Relaxed structures from a DFT study of these cases:
- the O-S pair (interstitial O and S off-centre on a vacant Al site) in Al (Fm-3m); 108-site supercell
- interstitial O in Al (Fm-3m); 108-site supercell
- S off-centre on a vacant Al site in Al (Fm-3m); 108-site supercell

They can include metastable forms, forms that only their symmetry keeps from distorting, and reference structures, such as a clean host or a free molecule. Many lattices were held, and may come from another functional. Learned potentials proposed many of the starting structures, and made any amorphous part.

A supercell with interstitial O and S in place of Al (107 Al, 1 O and 1 S atoms), relaxed in r2SCAN:
109
Lattice="0 0 11.9621 11.9621 0 0 0 11.9621 0" pbc="T T T"
Al 7.981 0.005 0.006
S 3.476 0.511 0.042
Al 6.063 2.02 0.019
Al 9.967 1.993 0.007
Al 1.833 2.154 0.023
Al 3.997 4.038 0.018
Al 7.994 4.005 0.016
Al 11.896 4.053 0.009
Al 1.994 5.983 0.007
Al 5.993 5.993 0.014
Al 9.947 6.002 0.002
Al 3.983 7.969 0.006
Al 7.96 7.99 0
Al 11.945 7.956 0.016
Al 1.967 9.886 0.019
Al 5.959 9.991 0.003
Al 9.956 9.957 0.014
Al 11.911 11.953 0.018
Al 4.036 2.045 2.006
Al 8.004 2.003 2.011
Al 11.949 1.985 2.007
Al 2.002 4.001 2.007
Al 6.004 4.014 2.008
Al 9.96 3.989 2.011
Al 3.994 5.986 2.007
Al 7.986 5.994 2.007
Al 11.96 5.99 2.011
Al 1.985 7.946 2.011
Al 5.983 7.966 1.998
Al 9.956 7.963 2.007
Al 3.991 9.936 1.997
Al 11.936 9.945 2.008
Al 7.983 9.966 1.998
Al 1.943 11.914 2.006
Al 6.014 11.959 1.997
Al 9.963 11.956 2.007
Al 3.985 0.002 3.934
Al 2.003 1.984 3.945
Al 11.948 -0.001 3.993
Al 5.999 2.003 3.994
Al 9.955 2.002 3.99
Al 3.988 4.001 3.993
Al 7.981 3.997 4.005
Al 11.953 3.997 3.978
Al 1.985 5.994 3.99
Al 5.986 5.988 3.995
Al 9.965 5.985 3.995
Al 3.991 7.968 3.977
Al 7.984 7.965 3.994
Al 11.952 7.968 4.005
Al 6 9.949 3.991
Al 1.985 9.95 3.994
Al 9.961 9.963 3.995
Al 7.982 11.959 3.977
Al 2.006 0 5.954
Al 9.966 0 5.977
Al 3.988 1.981 5.954
Al 7.992 1.992 5.978
Al 11.949 2.004 5.961
Al 1.984 4 5.961
Al 5.992 3.987 5.981
Al 9.963 4.001 5.968
Al 3.988 5.983 5.977
Al 7.98 5.985 5.976
Al 11.948 5.987 5.968
Al 1.996 7.958 5.978
Al 5.994 7.958 5.967
Al 9.964 7.969 5.976
Al 3.998 9.943 5.955
Al 0 9.958 5.981
Al 7.992 9.955 5.967
Al 6.006 11.951 5.955
Al 1.937 2.05 7.923
Al 4.066 11.884 7.922
Al 7.989 -0.001 7.971
Al 6.022 2 7.966
Al 9.959 1.996 7.963
Al 3.991 4.013 7.971
Al 7.992 3.998 7.962
Al 11.947 4.002 7.972
Al 1.991 5.991 7.963
Al 5.99 5.994 7.971
Al 9.959 5.991 7.96
Al 3.988 7.96 7.971
Al 7.991 7.958 7.962
Al 11.951 7.957 7.962
Al 1.987 9.928 7.966
Al 6.011 9.939 7.956
Al 9.956 9.959 7.971
Al 11.937 11.959 7.971
O 3.006 0.982 9.071
Al 8.015 2.003 9.963
Al 11.931 1.983 9.969
Al 4.133 2.113 10.033
Al 2.004 4.019 9.969
Al 6.032 4.041 9.97
Al 9.957 3.994 9.956
Al 3.991 5.992 9.968
Al 7.993 5.998 9.969
Al 11.955 5.992 9.956
Al 1.985 7.934 9.963
Al 5.989 7.962 9.964
Al 9.952 7.956 9.969
Al 3.989 9.906 9.962
Al 11.909 9.917 9.97
Al 7.988 9.96 9.964
Al 1.874 11.817 10.033
Al 6.044 11.96 9.962
Al 9.957 11.959 9.968

A supercell with interstitial O and S in place of Al (107 Al, 1 O and 1 S atoms), relaxed in r2SCAN:
109
Lattice="0 0 11.9621 11.9621 0 0 0 11.9621 0" pbc="T T T"
Al 11.941 0 0.019
Al 1.999 1.989 0.04
Al 6 1.994 0.025
Al 9.957 1.988 0.016
Al 3.987 4.008 0.019
Al 7.986 4 0.018
Al 1.999 5.992 0.016
Al 5.986 5.993 0.02
Al 3.989 7.978 0.016
Al 7.975 7.975 0
Al 11.95 7.964 0.018
Al 1.993 9.949 0.025
Al 5.983 9.967 0.011
Al 9.956 9.963 0.02
Al 3.993 11.956 0.031
Al 7.972 11.961 0.016
Al 3.995 1.992 2.004
Al 7.984 1.993 2.002
Al 11.956 1.997 1.999
Al 1.991 3.993 1.999
Al 5.991 3.996 2.006
Al 9.977 3.99 1.994
Al 4.002 5.991 2
Al 7.99 5.989 1.998
Al 11.959 5.972 1.994
Al 1.994 7.966 2.002
Al 5.986 7.98 1.993
Al 9.961 7.959 1.998
Al 3.994 9.968 1.998
Al 7.97 9.963 1.993
Al 11.954 9.959 2.006
Al 9.959 11.947 2
Al 1.995 11.955 2.004
Al 5.981 11.955 1.998
Al 11.957 0.003 3.982
Al 1.999 1.989 3.963
Al 5.976 1.986 3.979
Al 9.955 1.992 3.967
Al 3.984 3.992 3.982
Al 7.971 3.986 3.98
Al 11.947 4.002 4.005
Al 1.996 5.994 3.967
Al 5.98 5.983 3.979
Al 9.972 5.977 3.997
Al 0.001 7.979 3.98
Al 3.998 7.974 3.965
Al 7.983 7.967 3.984
Al 2.002 9.973 3.979
Al 5.992 9.957 3.966
Al 9.966 9.97 3.979
Al 3.997 11.953 3.966
Al 7.975 11.952 3.965
Al 3.992 1.991 5.955
Al 7.971 1.983 5.975
Al 11.949 1.976 5.954
Al 2.012 4 5.954
Al 5.989 3.989 5.979
Al 9.934 3.955 5.953
Al 0.032 6.016 5.953
Al 4.004 5.988 5.972
Al 7.983 5.966 5.981
Al 2.005 7.978 5.975
Al 5.987 7.964 5.955
Al 9.983 7.967 5.981
Al 4.001 9.947 5.95
Al 7.985 9.962 5.955
Al 11.96 9.96 5.979
Al 6.003 11.948 5.95
Al 9.962 11.946 5.972
Al 1.997 11.957 5.955
Al 1.856 2.131 7.941
S 11.487 4.462 7.947
Al 4.06 11.89 7.887
Al 11.928 0.009 7.975
Al 6.008 1.993 7.974
Al 9.943 1.956 7.973
Al 3.978 4.022 7.975
Al 7.964 3.991 7.977
Al 2.032 6.007 7.973
Al 5.991 5.986 7.976
Al 9.843 6.106 7.977
Al 3.993 7.961 7.971
Al 7.94 8.009 7.969
Al 11.958 7.985 7.977
Al 1.995 9.942 7.974
Al 5.986 9.963 7.965
Al 9.963 9.959 7.976
Al 7.989 11.956 7.971
O 2.981 1.006 8.959
Al 7.977 1.987 9.974
Al 11.937 1.984 9.976
Al 4.072 2.07 10.042
Al 2.003 4.013 9.976
Al 6.01 4.01 9.975
Al 9.937 3.958 9.982
Al 0.03 6.012 9.982
Al 4.005 5.992 9.973
Al 7.988 5.979 9.974
Al 2.001 7.973 9.974
Al 5.977 7.971 9.981
Al 9.971 7.961 9.974
Al 3.992 9.943 9.971
Al 11.939 9.939 9.975
Al 7.978 9.972 9.981
Al 1.917 11.877 10.042
Al 9.958 11.945 9.973
Al 6.006 11.957 9.971
Al 11.957 3.992 11.94
Al 9.977 5.972 11.948

A supercell with interstitial O and S in place of Al (107 Al, 1 O and 1 S atoms), relaxed in r2SCAN:
109
Lattice="0 0 11.9621 11.9621 0 0 0 11.9621 0" pbc="T T T"
Al 7.969 3.987 0.006
Al 5.989 5.991 0
Al 9.949 5.988 0.003
Al 11.95 7.943 0.004
Al 3.995 7.956 0.004
Al 1.977 9.896 0.029
Al 9.92 9.931 -0.001
Al 5.991 9.951 0.002
Al 4.075 11.913 0.072
O 0.98 0.996 0.975
Al 4.007 1.979 1.98
Al 7.963 2.002 1.99
Al 1.987 4.034 2.023
Al 5.977 3.981 1.985
Al 9.944 4.013 2.004
Al 3.999 5.985 1.99
Al 7.962 5.986 2.007
Al 11.95 5.999 1.999
Al 1.996 7.955 2.001
Al 5.996 7.962 2.007
Al 9.955 7.957 2.001
Al 4.008 9.934 2.009
Al 11.952 9.933 2.012
Al 7.975 9.951 1.995
Al 6.015 11.955 2.02
Al 9.935 11.957 1.995
Al 11.875 2.072 2.08
Al 2.069 11.884 2.075
Al 7.981 0 3.999
Al 1.996 1.99 4.008
Al 5.981 1.996 3.991
Al 9.935 2.004 4.013
Al 3.994 3.986 3.991
Al 7.96 4.006 3.998
Al 11.945 4.011 4.02
Al 1.992 5.991 4.003
Al 5.986 5.976 3.987
Al 9.95 5.994 4.006
Al 4.002 7.953 4.003
Al 7.978 7.966 3.997
Al 11.96 7.967 3.998
Al 2.003 9.944 4.012
Al 5.993 9.945 4.007
Al 9.962 9.959 3.996
Al 4.012 11.947 4.008
Al -0.001 11.958 4.014
Al 1.999 0.004 6.012
Al 9.976 0.003 5.997
Al 3.996 1.999 5.967
Al 7.971 2.001 5.978
Al 11.953 2.006 5.981
Al 1.996 3.994 5.985
Al 5.992 3.998 5.972
Al 9.947 4.01 5.982
Al 3.992 5.985 5.969
Al 7.976 5.987 5.979
Al 11.952 5.997 5.982
Al 2 7.978 6
Al 5.996 7.959 5.973
Al 9.962 7.97 5.973
Al 4.007 9.946 5.974
Al 0.003 9.968 5.983
Al 7.982 9.965 5.974
Al 5.997 11.958 5.982
Al 1.979 2.018 7.939
Al 4.033 11.941 7.915
Al 0.013 0.007 7.987
Al 5.997 2 7.953
Al 9.944 1.998 7.96
Al 4 4.006 7.952
Al 7.985 3.991 7.963
Al 11.95 4.018 7.953
Al 2.001 5.989 7.963
Al 5.99 5.994 7.96
Al 9.964 5.987 7.967
Al 3.994 7.961 7.969
Al 7.975 7.964 7.963
Al 11.959 7.965 7.964
Al 2.004 9.978 7.983
Al 6.001 9.95 7.961
Al 9.954 9.96 7.965
Al 7.965 11.955 7.967
Al 11.909 2.035 9.911
Al 4.063 2.06 9.901
Al 1.998 4.024 9.934
Al 4.007 9.936 9.95
Al 9.966 11.959 9.948
Al 7.963 1.988 9.96
Al 6.01 4.015 9.951
Al 9.953 3.996 9.965
Al -0.001 5.985 9.959
Al 3.998 5.986 9.955
Al 7.979 5.987 9.965
Al 1.995 7.984 9.967
Al 5.979 7.975 9.97
Al 9.962 7.97 9.954
Al 0.005 9.953 9.952
Al 7.961 9.958 9.956
Al 5.984 11.958 9.957
S 2.359 0.414 10.41
Al 5.976 1.98 11.947
Al 4.012 4.001 11.937
Al 11.852 11.85 11.905
Al 9.931 1.992 11.959
Al 2.033 2.186 11.956
Al 11.946 4.027 11.961
Al 1.995 5.985 11.958
Al 7.968 7.954 11.958
Al 7.957 11.957 11.956

A supercell with interstitial O and S in place of Al (107 Al, 1 O and 1 S atoms), relaxed in r2SCAN:
109
Lattice="0 0 11.9621 11.9621 0 0 0 11.9621 0" pbc="T T T"
Al 7.981 0.002 0.007
Al 5.982 2.003 0.026
Al 9.98 1.991 0.008
Al 4.026 4.038 0.048
Al 7.992 3.993 0.01
Al 11.946 4.003 0.04
Al 1.996 5.97 0.008
Al 5.998 5.993 0.011
Al 9.973 5.977 -0.001
Al 3.986 7.969 0.007
Al 7.976 7.973 0.005
Al 11.956 7.957 0.01
Al 1.984 9.968 0.026
Al 5.983 9.966 0
Al 9.956 9.952 0.011
Al 11.912 11.924 0.048
Al 4.015 11.935 0.051
Al 1.991 0.012 1.991
Al 3.975 1.997 1.991
Al 7.984 2 2
Al 11.948 1.992 2.025
Al 1.996 4.002 2.025
Al 6.007 4.003 2.013
Al 9.957 3.999 2.005
Al 4.001 6.005 2.014
Al 7.978 5.987 2.006
Al 11.95 5.992 2.005
Al 1.987 7.965 2
Al 5.985 7.98 1.998
Al 9.963 7.972 2.006
Al 3.99 9.949 2.008
Al 11.947 9.943 2.013
Al 7.97 9.964 1.998
Al 9.945 11.949 2.014
Al 6.001 11.959 2.008
Al 1.992 1.996 3.962
Al 5.977 1.994 3.97
Al 9.961 2 3.974
Al 3.99 3.994 3.993
Al 7.973 3.99 3.999
Al 11.944 4.005 3.992
Al 1.987 5.988 3.974
Al 5.994 5.991 3.998
Al 9.951 5.999 3.995
Al 3.996 7.97 3.989
Al 7.975 7.974 3.989
Al 11.959 7.977 3.999
Al 6 9.949 3.986
Al 1.993 9.973 3.97
Al 9.958 9.956 3.998
Al 3.993 11.957 3.978
Al 7.98 11.954 3.989
Al 11.956 11.959 3.993
Al 3.991 1.996 5.954
Al 7.97 1.993 5.967
Al 11.934 2.002 5.956
Al 1.985 4.015 5.956
Al 5.99 3.996 5.975
Al 9.958 4.006 5.965
Al 3.994 5.987 5.968
Al 7.976 5.989 5.98
Al 11.944 5.992 5.965
Al 1.995 7.979 5.967
Al 6.002 7.965 5.964
Al 9.96 7.974 5.98
Al 4 9.943 5.953
Al 7.984 9.948 5.964
Al 11.954 9.96 5.975
Al 6.006 11.95 5.953
Al 1.991 11.958 5.954
Al 9.962 11.956 5.968
Al 9.932 1.995 7.948
Al 1.919 2.069 7.865
Al 1.992 6.018 7.948
Al 4.065 11.884 7.892
Al 6.014 1.998 7.973
Al 3.99 4.012 7.973
Al 7.979 4.002 7.981
Al 11.953 3.997 7.978
Al 5.987 5.99 7.972
Al 9.967 5.983 7.973
Al 4.001 7.97 7.974
Al 7.987 7.963 7.963
Al 11.947 7.97 7.981
Al 1.99 9.935 7.973
Al 6.005 9.945 7.966
Al 9.959 9.962 7.972
Al 7.98 11.948 7.974
Al 11.938 11.96 7.973
O 2.989 0.998 8.982
Al 11.86 1.969 9.897
Al 2.018 4.09 9.897
Al 7.989 1.996 9.978
Al 4.098 2.077 10.03
Al 6.019 4.018 9.977
Al 9.978 3.985 9.977
Al 0.002 5.972 9.977
Al 4 6.002 9.969
Al 7.987 5.988 9.972
Al 1.992 7.96 9.978
Al 5.994 7.973 9.965
Al 9.961 7.963 9.972
Al 3.989 9.937 9.969
Al 11.931 9.931 9.977
Al 7.977 9.956 9.965
Al 1.91 11.852 10.03
Al 9.947 11.95 9.969
Al 6.013 11.96 9.969
S 1.821 2.167 11.384

A supercell with interstitial O and S in place of Al (107 Al, 1 O and 1 S atoms), relaxed in r2SCAN with forces of up to 0.14 eV/Å left:
109
Lattice="0 0 11.9621 11.9621 0 0 0 11.9621 0" pbc="T T T"
Al 3.988 -0.001 0.031
Al 1.991 1.997 0.026
Al 9.966 1.992 0.007
Al 3.999 4.014 0.031
Al 7.976 3.986 0.014
Al 11.955 3.994 0.017
Al 1.995 5.983 0.007
Al 5.992 5.988 0.011
Al 9.965 5.985 0.003
Al 0.001 7.973 0.014
Al 5.982 9.967 0.001
Al 9.962 9.958 0.011
Al 11.936 11.951 0.031
Al 5.979 0.004 1.991
Al 3.992 1.999 2.006
Al 7.969 1.989 1.988
Al 11.961 1.989 1.995
Al 1.999 3.989 1.995
Al 5.995 3.986 1.995
Al 9.976 3.983 1.997
Al 0.004 5.974 1.997
Al 3.997 5.985 1.99
Al 7.981 5.978 2
Al 1.998 7.981 1.988
Al 5.976 7.977 1.992
Al 9.971 7.968 2
Al 0.001 9.955 1.995
Al 3.983 9.971 1.991
Al 7.973 9.974 1.992
Al 1.988 11.957 2.006
Al 9.964 11.953 1.99
Al 2 1.988 3.972
Al 5.988 1.992 3.985
Al 9.932 1.984 3.951
Al 0.01 3.977 3.999
Al 4.011 3.994 3.97
Al 7.978 3.983 3.995
Al 2.003 6.017 3.951
Al 5.984 5.985 3.984
Al 9.989 5.961 4.008
Al 0.004 7.972 3.995
Al 3.997 7.978 3.983
Al 7.981 7.968 3.99
Al 1.995 9.962 3.985
Al 5.992 9.958 3.981
Al 9.965 9.966 3.984
Al 4.003 11.947 3.966
Al 11.956 11.939 3.97
Al 7.971 11.953 3.983
Al 11.857 1.929 5.876
Al 4.03 1.981 5.936
Al 2.058 4.093 5.876
Al 2.006 11.92 5.936
Al 7.977 1.989 5.98
Al 5.998 3.994 5.974
Al 9.98 3.977 5.991
Al 0.01 5.969 5.991
Al 4.011 5.998 5.975
Al 7.978 5.974 5.985
Al 1.999 7.973 5.98
Al 5.995 7.973 5.982
Al 9.976 7.972 5.985
Al 3.999 9.937 5.955
Al 7.976 9.955 5.982
Al 11.955 9.951 5.974
Al 9.951 11.939 5.975
Al 6.012 11.951 5.955
S 1.485 2.503 7.466
Al 4.022 11.928 7.863
Al 6.007 1.997 7.972
Al 9.953 1.988 7.981
Al 4.03 4.033 7.987
Al 7.977 3.989 7.98
Al 11.857 4.093 8.039
Al 2 5.997 7.981
Al 5.988 5.983 7.976
Al 9.932 6.017 7.984
Al 3.992 7.962 7.969
Al 7.969 7.981 7.979
Al 11.961 7.973 7.98
Al 1.991 9.942 7.972
Al 5.974 9.975 7.972
Al 9.966 9.962 7.976
Al 11.917 11.92 7.987
Al 7.987 11.957 7.969
O 3.093 0.894 9.074
Al 6.012 -0.001 9.969
Al 7.987 1.999 9.974
Al 11.917 1.981 10.011
Al 4.022 2.105 10.003
Al 2.006 4.033 10.011
Al 6.012 4.014 9.98
Al 9.951 3.994 9.992
Al 4.003 6.002 9.984
Al 7.971 5.985 9.978
Al 11.956 5.998 9.992
Al 1.988 7.962 9.974
Al 5.979 7.978 9.964
Al 9.964 7.978 9.978
Al 3.988 9.937 9.969
Al 11.936 9.937 9.98
Al 7.972 9.971 9.964
Al 1.882 11.928 10.003
Al 9.947 11.947 9.984
Al 7.972 0.004 11.96
Al 5.974 1.996 11.955
Al 3.983 7.978 11.96
Al 7.973 7.977 11.957
Al 1.991 9.975 11.955
